Relaxed structures from a DFT study of Al on Ge's site at the 90° Shockley partial in Ge (Fd-3m)

They can include metastable forms and reference structures, such as a clean host or a free molecule. Learned potentials proposed many of the starting structures, and made any amorphous part.

The defect in the dipole's cell (AlGe575, charge -1), relaxed in r2SCAN:
576
Lattice="19.6782 -19.7375 0.0104 21.9969 19.7375 -0.0297 0 0 16.0607" pbc="T T T"
Ge 20.505 -16.854 0.015
Ge 22.786 -16.016 0.013
Ge 15.734 -13.565 0.01
Ge 22.695 -13.558 0.009
Ge 18.052 -12.736 0.013
Ge 24.974 -12.691 0.007
Ge 11.006 -10.302 0.014
Ge 18.021 -10.268 0.009
Ge 24.948 -10.249 0.003
Ge 20.343 -9.448 0.007
Ge 20.375 -6.985 0.007
Ge 27.269 -6.991 -0.006
Ge 15.73 -6.16 0.002
Ge 22.7 -6.161 0.003
Ge 29.576 -6.189 0.017
Ge 8.611 -6.144 0.009
Ge 8.527 -3.668 -0.002
Ge 15.833 -3.69 0.002
Ge 22.807 -3.699 0.003
Ge 29.611 -3.744 0.025
Ge 3.827 -2.876 0.021
Ge 18.206 -2.879 0.001
Ge 25.14 -2.873 -0.007
Ge 18.521 -0.426 0.009
Ge 1.127 0.416 0.032
Ge 20.855 0.418 -0.011
Ge 35.539 2.823 0.004
Ge 7.673 2.919 -0.006
Ge 21.148 2.871 0.003
Ge 14.357 3.02 0.016
Ge 30.651 3.571 0.024
Ge 23.494 3.7 0.001
Ge 37.835 3.707 0.001
Ge 16.66 3.764 0.003
Ge 30.646 6.08 0
Ge 16.722 6.201 0.005
Ge 23.613 6.162 -0.002
Ge 32.995 6.928 -0.017
Ge 19.028 7.006 -0.002
Ge 25.958 6.968 -0.007
Ge 25.984 9.439 -0.003
Ge 12.159 9.459 -0.014
Ge 19.048 9.454 0.001
Ge 14.459 10.256 0.022
Ge 21.352 10.28 -0.008
Ge 28.314 10.268 0.012
Ge 21.315 12.738 -0.009
Ge 28.286 12.744 -0.001
Ge 16.721 13.506 -0.015
Ge 23.62 13.564 -0.011
Ge 23.522 16.025 -0.013
Ge 18.895 16.834 -0.014
Ge 3.493 -0.412 0.082
Ge 7.949 0.45 0.071
Ge 14.432 12.688 0.056
Ge 31.922 -2.988 0.158
Ge 13.923 0.642 0.274
Ge 32.487 -0.649 0.687
Ge 11.603 0.65 1.304
Ge 34.796 -0.633 1.728
Ge 11.042 3.002 1.841
Ge 12.196 -6.085 1.942
Ge 12.232 -3.579 1.874
Ge 24.344 0.408 1.934
Ge 8.716 7.07 1.937
Ge 17.054 -16.852 2.024
Ge 19.345 -16.013 2.026
Ge 19.235 -13.555 2.018
Ge 26.125 -13.525 1.998
Ge 14.502 -12.798 2.017
Ge 21.537 -12.729 2.015
Ge 14.5 -10.3 2.009
Ge 21.504 -10.272 2.011
Ge 28.377 -10.246 1.982
Ge 16.839 -9.464 2.019
Ge 30.691 -9.493 2.002
Ge 9.838 -9.441 2.023
Ge 23.806 -9.436 2.012
Ge 30.684 -7.074 2.008
Ge 16.875 -6.984 2.021
Ge 23.835 -6.985 2.01
Ge 9.842 -6.93 2.012
Ge 19.22 -6.169 2.017
Ge 26.145 -6.165 2.003
Ge 5.031 -3.685 2.036
Ge 19.328 -3.701 2.02
Ge 26.238 -3.712 2.004
Ge 35.223 -3.022 2.011
Ge 21.678 -2.873 2.008
Ge 28.551 -2.907 2.041
Ge 7.354 -2.826 2.043
Ge 14.677 -2.817 1.987
Ge 21.97 -0.418 1.989
Ge 28.81 -0.445 1.955
Ge 17.491 0.423 2.038
Ge 39.37 0.42 1.989
Ge 4.266 2.888 2.014
Ge 17.716 2.881 2.016
Ge 24.663 2.862 1.991
Ge 34.174 3.527 1.997
Ge 27.061 3.642 1.979
Ge 20.038 3.705 2.012
Ge 6.51 3.77 1.98
Ge 13.27 3.899 1.997
Ge 34.157 6.05 1.989
Ge 27.131 6.125 1.993
Ge 20.147 6.162 2.007
Ge 13.299 6.304 2.01
Ge 29.496 6.915 2.03
Ge 15.609 7.034 2.013
Ge 22.468 6.993 2.004
Ge 29.506 9.422 2.013
Ge 15.612 9.461 2.024
Ge 22.5 9.456 2.004
Ge 17.905 10.28 2.008
Ge 24.823 10.277 2.001
Ge 17.865 12.723 2.007
Ge 24.795 12.745 2.001
Ge 20.153 13.555 2
Ge 27.113 13.584 2.005
Ge 20.051 16.006 1.993
Ge 22.33 16.847 1.993
Ge 22.018 19.31 2.004
Ge 32.972 -6.283 2.104
Ge 15.177 -0.385 2.085
Ge 4.669 0.436 2.088
Ge 31.708 2.766 2.113
Ge 32.957 -3.862 2.164
Ge 7.083 -0.354 2.197
Ge 31.105 0.356 2.417
Ge 11.739 -0.357 3.608
Ge 35.761 0.352 3.83
Ge 11.128 -2.766 3.909
Ge 38.175 -0.437 3.937
Ge 27.669 0.383 3.937
Ge 9.886 3.856 3.862
Ge 9.873 6.279 3.921
Ge 20.519 -16.848 4.031
Ge 22.796 -16.008 4.032
Ge 15.726 -13.584 4.02
Ge 22.692 -13.557 4.023
Ge 18.047 -12.751 4.023
Ge 24.978 -12.726 4.017
Ge 11.004 -10.308 4.027
Ge 18.021 -10.283 4.021
Ge 24.94 -10.282 4.015
Ge 20.343 -9.459 4.019
Ge 27.232 -9.463 3.998
Ge 13.332 -9.432 4.009
Ge 20.377 -6.997 4.018
Ge 27.235 -7.036 4.009
Ge 13.349 -6.926 3.985
Ge 29.545 -6.304 4.013
Ge 22.697 -6.164 4.016
Ge 8.681 -6.057 4.031
Ge 15.712 -6.131 4.027
Ge 29.571 -3.899 4.025
Ge 36.335 -3.773 4.046
Ge 22.803 -3.707 4.012
Ge 15.788 -3.649 4.034
Ge 8.668 -3.535 4.023
Ge 3.798 -2.884 4.032
Ge 18.183 -2.863 4.029
Ge 25.125 -2.882 4.007
Ge 3.475 -0.42 4.038
Ge 25.353 -0.424 3.983
Ge 1.149 0.426 4.012
Ge 20.875 0.417 4.032
Ge 28.165 2.816 4.034
Ge 35.488 2.825 3.979
Ge 14.291 2.908 3.981
Ge 21.167 2.872 4.013
Ge 7.621 3.018 4.015
Ge 16.602 3.712 4.018
Ge 23.518 3.697 4.001
Ge 37.812 3.684 3.989
Ge 16.699 6.165 4.02
Ge 23.625 6.165 4.005
Ge 32.998 6.918 4.011
Ge 19.009 6.983 4.012
Ge 25.972 6.976 4.001
Ge 12.16 7.073 4.014
Ge 19.037 9.435 4.011
Ge 12.153 9.491 4.021
Ge 26.003 9.457 4.004
Ge 14.468 10.242 4.041
Ge 21.34 10.269 4.012
Ge 28.342 10.292 4.012
Ge 21.305 12.727 4.009
Ge 28.336 12.79 4.005
Ge 16.72 13.522 4.026
Ge 23.608 13.553 4.006
Ge 23.502 16.01 4
Ge 18.901 16.848 4
Ge 18.502 -0.41 4.085
Ge 14.033 0.446 4.063
Ge 30.613 3.571 4.146
Ge 30.642 6.078 4.079
Ge 14.45 12.663 4.076
Ge 31.801 -3.004 4.183
Ge 8.049 0.629 4.3
Ge 31.238 -0.65 4.72
Ge 10.358 0.641 5.342
Ge 28.918 -0.642 5.752
Ge 39.35 0.41 5.944
Ge 10.92 2.983 5.87
Ge 17.025 -16.862 6.03
Ge 19.325 -16.027 6.035
Ge 19.224 -13.567 6.035
Ge 26.123 -13.509 6.039
Ge 14.55 -12.745 6.028
Ge 21.528 -12.741 6.032
Ge 14.525 -10.265 6.015
Ge 21.492 -10.284 6.03
Ge 28.385 -10.257 6
Ge 23.796 -9.456 6.022
Ge 30.685 -9.46 6.037
Ge 9.837 -9.448 6.038
Ge 16.858 -9.448 6.026
Ge 16.89 -6.978 6.022
Ge 23.817 -7.008 6.025
Ge 30.679 -7.039 6.045
Ge 9.842 -6.941 6.034
Ge 19.232 -6.167 6.024
Ge 26.122 -6.202 6.017
Ge 12.19 -6.093 6.01
Ge 26.183 -3.766 6.02
Ge 5.013 -3.709 6.027
Ge 19.343 -3.705 6.023
Ge 12.219 -3.589 5.984
Ge 28.487 -3.021 6.008
Ge 21.69 -2.873 6.022
Ge 35.169 -2.921 6.029
Ge 7.316 -2.822 6.02
Ge 34.892 -0.452 5.954
Ge 21.987 -0.42 6.033
Ge 24.322 0.424 6.014
Ge 4.272 2.901 6.029
Ge 17.703 2.873 6.026
Ge 24.637 2.877 6.022
Ge 13.231 3.743 5.998
Ge 20.034 3.697 6.016
Ge 27.014 3.682 6.026
Ge 34.316 3.66 6.026
Ge 6.521 3.794 6.043
Ge 34.227 6.138 6.017
Ge 13.267 6.189 6.006
Ge 20.144 6.159 6.019
Ge 27.113 6.153 6.022
Ge 8.732 7.048 5.956
Ge 15.574 6.989 6.029
Ge 22.47 6.982 6.015
Ge 15.595 9.429 6.046
Ge 22.5 9.445 6.015
Ge 29.496 9.448 6.03
Ge 17.896 10.247 6.021
Ge 24.823 10.263 6.014
Ge 17.869 12.689 6.018
Ge 24.789 12.731 6.01
Ge 20.148 13.556 6.015
Ge 27.106 13.563 6.01
Ge 20.057 16.014 6.011
Ge 22.338 16.852 6.009
Ge 22.037 19.319 5.983
Ge 32.979 -6.269 6.087
Ge 32.953 -3.848 6.141
Ge 14.631 -2.815 6.067
Ge 6.803 -0.384 6.129
Ge 4.5 0.434 6.069
Ge 17.319 0.429 6.094
Ge 31.988 2.8 6.129
Ge 29.47 6.958 6.058
Ge 14.893 -0.347 6.202
Ge 32.613 0.387 6.437
Ge 10.228 -0.389 7.62
Ge 10.85 -2.802 7.916
Ge 27.951 0.347 7.857
Ge 36.039 0.383 7.926
Ge 9.889 3.843 7.912
Ge 20.505 -16.854 8.046
Ge 22.785 -16.016 8.044
Ge 15.734 -13.564 8.044
Ge 22.695 -13.558 8.04
Ge 18.052 -12.736 8.044
Ge 24.973 -12.691 8.037
Ge 11.006 -10.303 8.048
Ge 18.021 -10.269 8.04
Ge 24.947 -10.249 8.034
Ge 13.342 -9.457 8.025
Ge 20.343 -9.449 8.038
Ge 27.249 -9.431 8.008
Ge 13.376 -6.968 8.001
Ge 20.375 -6.986 8.038
Ge 27.269 -6.992 8.025
Ge 15.73 -6.16 8.032
Ge 22.699 -6.161 8.034
Ge 29.576 -6.19 8.047
Ge 8.611 -6.144 8.04
Ge 36.321 -3.795 8.013
Ge 8.527 -3.668 8.028
Ge 15.833 -3.69 8.032
Ge 22.806 -3.7 8.034
Ge 18.206 -2.879 8.031
Ge 25.138 -2.874 8.025
Ge 18.521 -0.426 8.038
Ge 25.524 -0.43 7.959
Ge 38.341 -0.435 7.987
Ge 20.854 0.418 8.018
Ge 28.213 2.816 7.996
Ge 35.539 2.823 8.033
Ge 7.673 2.919 8.026
Ge 21.148 2.871 8.027
Ge 14.357 3.02 8.046
Ge 23.493 3.7 8.027
Ge 37.836 3.707 8.02
Ge 16.66 3.764 8.033
Ge 16.722 6.201 8.036
Ge 23.613 6.162 8.028
Ge 9.865 6.265 7.966
Ge 32.995 6.927 8.025
Ge 12.164 7.038 8.009
Ge 19.028 7.006 8.029
Ge 25.958 6.968 8.037
Ge 25.984 9.439 8.028
Ge 12.159 9.459 8.017
Ge 19.048 9.454 8.032
Ge 21.352 10.28 8.024
Ge 28.315 10.264 8.039
Ge 21.315 12.738 8.022
Ge 28.287 12.74 8.024
Ge 16.72 13.508 8.016
Ge 23.62 13.564 8.02
Ge 23.522 16.025 8.018
Ge 18.894 16.835 8.016
Ge 29.611 -3.745 8.057
Ge 3.827 -2.876 8.051
Ge 3.493 -0.412 8.113
Ge 1.127 0.416 8.063
Ge 7.949 0.45 8.102
Ge 30.638 3.569 8.066
Ge 30.646 6.079 8.053
Ge 14.459 10.256 8.053
Ge 14.432 12.688 8.088
Ge 31.923 -2.986 8.18
Ge 13.924 0.642 8.305
Ge 32.474 -0.645 8.715
Ge 11.604 0.65 9.335
Ge 34.788 -0.627 9.756
Ge 12.233 -3.578 9.905
Ge 11.043 3.002 9.871
Ge 19.233 -13.556 10.049
Ge 26.124 -13.525 10.029
Ge 14.496 -12.798 10.049
Ge 21.536 -12.73 10.045
Ge 14.5 -10.3 10.042
Ge 21.502 -10.273 10.042
Ge 28.377 -10.246 10.012
Ge 16.838 -9.464 10.05
Ge 30.691 -9.492 10.032
Ge 23.805 -9.437 10.042
Ge 30.683 -7.073 10.039
Ge 23.834 -6.986 10.041
Ge 9.843 -6.93 10.042
Ge 19.219 -6.169 10.047
Ge 26.144 -6.166 10.033
Ge 12.197 -6.083 9.973
Ge 26.238 -3.713 10.036
Ge 35.219 -3.016 10.041
Ge 21.675 -2.874 10.038
Ge 14.678 -2.816 10.017
Ge 21.966 -0.419 10.018
Ge 28.811 -0.443 9.999
Ge 24.337 0.407 9.967
Ge 39.365 0.42 10.019
Ge 4.264 2.888 10.045
Ge 17.718 2.881 10.045
Ge 24.653 2.862 10.016
Ge 34.169 3.516 10.013
Ge 27.043 3.629 10.037
Ge 20.04 3.704 10.04
Ge 6.508 3.77 10.011
Ge 13.271 3.899 10.028
Ge 34.154 6.044 10.031
Ge 27.14 6.117 10.03
Ge 20.148 6.162 10.036
Ge 13.299 6.304 10.041
Ge 15.609 7.035 10.044
Ge 22.469 6.992 10.035
Ge 8.716 7.07 9.968
Ge 29.504 9.425 10.039
Ge 22.502 9.454 10.034
Ge 17.905 10.28 10.039
Ge 24.824 10.277 10.033
Ge 17.865 12.724 10.038
Ge 24.795 12.745 10.031
Ge 20.152 13.555 10.031
Ge 27.115 13.581 10.033
Ge 20.05 16.006 10.023
Ge 22.329 16.847 10.023
Ge 22.014 19.31 10.033
Ge 17.045 -16.852 10.054
Ge 19.339 -16.014 10.055
Ge 9.837 -9.44 10.057
Ge 16.874 -6.983 10.052
Ge 32.97 -6.277 10.133
Ge 5.032 -3.688 10.065
Ge 19.327 -3.702 10.05
Ge 28.55 -2.905 10.072
Ge 7.354 -2.826 10.074
Ge 15.178 -0.385 10.114
Ge 4.668 0.436 10.119
Ge 17.492 0.424 10.068
Ge 31.722 2.801 10.147
Ge 29.503 6.926 10.087
Ge 15.612 9.462 10.056
Ge 32.953 -3.855 10.194
Ge 7.083 -0.355 10.227
Ge 31.104 0.385 10.435
Ge 11.74 -0.357 11.638
Ge 11.129 -2.765 11.94
Ge 35.754 0.356 11.862
Ge 9.886 3.856 11.892
Ge 24.977 -12.726 12.047
Ge 24.939 -10.282 12.045
Ge 20.341 -9.461 12.05
Ge 27.231 -9.463 12.028
Ge 13.334 -9.425 12.039
Ge 20.375 -6.999 12.049
Ge 27.235 -7.035 12.039
Ge 13.353 -6.922 12.016
Ge 29.545 -6.302 12.043
Ge 22.694 -6.168 12.047
Ge 22.798 -3.712 12.042
Ge 25.118 -2.889 12.037
Ge 25.343 -0.438 12.012
Ge 38.168 -0.437 11.967
Ge 1.147 0.425 12.042
Ge 27.639 0.386 11.966
Ge 35.476 2.829 12.013
Ge 14.293 2.908 12.012
Ge 21.166 2.872 12.044
Ge 7.621 3.018 12.045
Ge 16.606 3.711 12.048
Ge 23.516 3.695 12.032
Ge 37.801 3.681 12.02
Ge 23.627 6.164 12.036
Ge 9.873 6.279 11.951
Ge 32.977 6.929 12.041
Ge 19.01 6.982 12.042
Ge 25.974 6.973 12.031
Ge 12.16 7.074 12.045
Ge 19.038 9.434 12.041
Ge 26.005 9.455 12.034
Ge 21.342 10.269 12.042
Ge 28.343 10.294 12.043
Ge 21.306 12.726 12.039
Ge 28.336 12.79 12.035
Ge 23.608 13.553 12.036
Ge 23.501 16.01 12.03
Ge 18.899 16.849 12.03
Ge 20.513 -16.849 12.062
Ge 22.791 -16.008 12.062
Ge 15.723 -13.586 12.051
Ge 22.69 -13.557 12.054
Ge 18.043 -12.752 12.053
Ge 11.013 -10.305 12.058
Ge 18.019 -10.285 12.051
Ge 8.682 -6.057 12.061
Ge 15.714 -6.128 12.057
Ge 29.572 -3.897 12.056
Ge 36.332 -3.771 12.074
Ge 15.79 -3.647 12.064
Ge 8.669 -3.535 12.054
Ge 3.798 -2.886 12.062
Ge 18.184 -2.862 12.059
Ge 3.474 -0.422 12.067
Ge 18.502 -0.409 12.116
Ge 14.034 0.446 12.093
Ge 20.875 0.417 12.063
Ge 28.176 2.792 12.06
Ge 30.643 6.057 12.114
Ge 16.699 6.165 12.05
Ge 12.153 9.492 12.052
Ge 14.467 10.246 12.072
Ge 14.448 12.668 12.106
Ge 16.718 13.524 12.055
Ge 31.798 -2.99 12.213
Al 30.602 3.553 12.191
Ge 8.049 0.629 12.331
Ge 31.245 -0.632 12.744
Ge 10.359 0.641 13.372
Ge 28.915 -0.636 13.767
Ge 10.921 2.983 13.9
Ge 14.525 -10.267 14.043
Ge 28.385 -10.256 14.031
Ge 26.122 -6.201 14.047
Ge 12.191 -6.091 14.04
Ge 26.185 -3.765 14.049
Ge 12.22 -3.588 14.015
Ge 28.488 -3.014 14.036
Ge 7.316 -2.823 14.05
Ge 34.892 -0.455 13.988
Ge 24.319 0.423 14.042
Ge 39.347 0.41 13.973
Ge 13.232 3.743 14.028
Ge 20.037 3.697 14.049
Ge 27.001 3.67 14.028
Ge 27.122 6.146 14.048
Ge 34.221 6.131 14.036
Ge 13.267 6.189 14.036
Ge 20.145 6.159 14.05
Ge 8.732 7.049 13.986
Ge 22.471 6.981 14.044
Ge 22.501 9.444 14.046
Ge 24.824 10.263 14.043
Ge 17.869 12.689 14.047
Ge 24.789 12.731 14.04
Ge 20.148 13.556 14.044
Ge 27.107 13.562 14.042
Ge 20.056 16.014 14.04
Ge 22.338 16.852 14.039
Ge 22.035 19.319 14.013
Ge 17.016 -16.862 14.062
Ge 19.319 -16.028 14.066
Ge 19.222 -13.567 14.064
Ge 26.123 -13.509 14.069
Ge 14.543 -12.748 14.057
Ge 21.527 -12.742 14.063
Ge 21.491 -10.284 14.061
Ge 23.795 -9.456 14.053
Ge 30.684 -9.458 14.067
Ge 9.836 -9.446 14.065
Ge 16.857 -9.448 14.056
Ge 16.89 -6.978 14.052
Ge 23.817 -7.008 14.055
Ge 30.679 -7.038 14.075
Ge 9.843 -6.941 14.065
Ge 32.978 -6.262 14.118
Ge 19.231 -6.167 14.055
Ge 5.013 -3.71 14.058
Ge 19.342 -3.705 14.054
Ge 21.689 -2.873 14.052
Ge 35.171 -2.921 14.062
Ge 14.632 -2.814 14.098
Ge 21.986 -0.42 14.065
Ge 4.5 0.433 14.098
Ge 17.321 0.429 14.125
Ge 31.997 2.772 14.144
Ge 4.27 2.901 14.058
Ge 17.705 2.873 14.058
Ge 24.631 2.878 14.058
Ge 34.306 3.649 14.074
Ge 6.52 3.794 14.073
Ge 15.575 6.99 14.059
Ge 29.474 6.978 14.065
Ge 15.594 9.43 14.075
Ge 29.492 9.458 14.068
Ge 17.897 10.247 14.05
Ge 32.951 -3.84 14.171
Ge 6.802 -0.384 14.159
Ge 14.894 -0.346 14.233
Ge 32.621 0.388 14.482
Ge 10.228 -0.389 15.651
Ge 10.85 -2.802 15.946
Ge 27.953 0.352 15.875
Ge 9.889 3.843 15.941
Ge 27.249 -9.431 16.039
Ge 13.376 -6.968 16.031
Ge 36.323 -3.797 16.043
Ge 25.526 -0.428 15.985
Ge 38.343 -0.436 16.019
Ge 36.042 0.381 15.959
Ge 28.221 2.821 16.001
Ge 9.865 6.265 15.995
Ge 12.164 7.038 16.039
Ge 13.342 -9.457 16.053
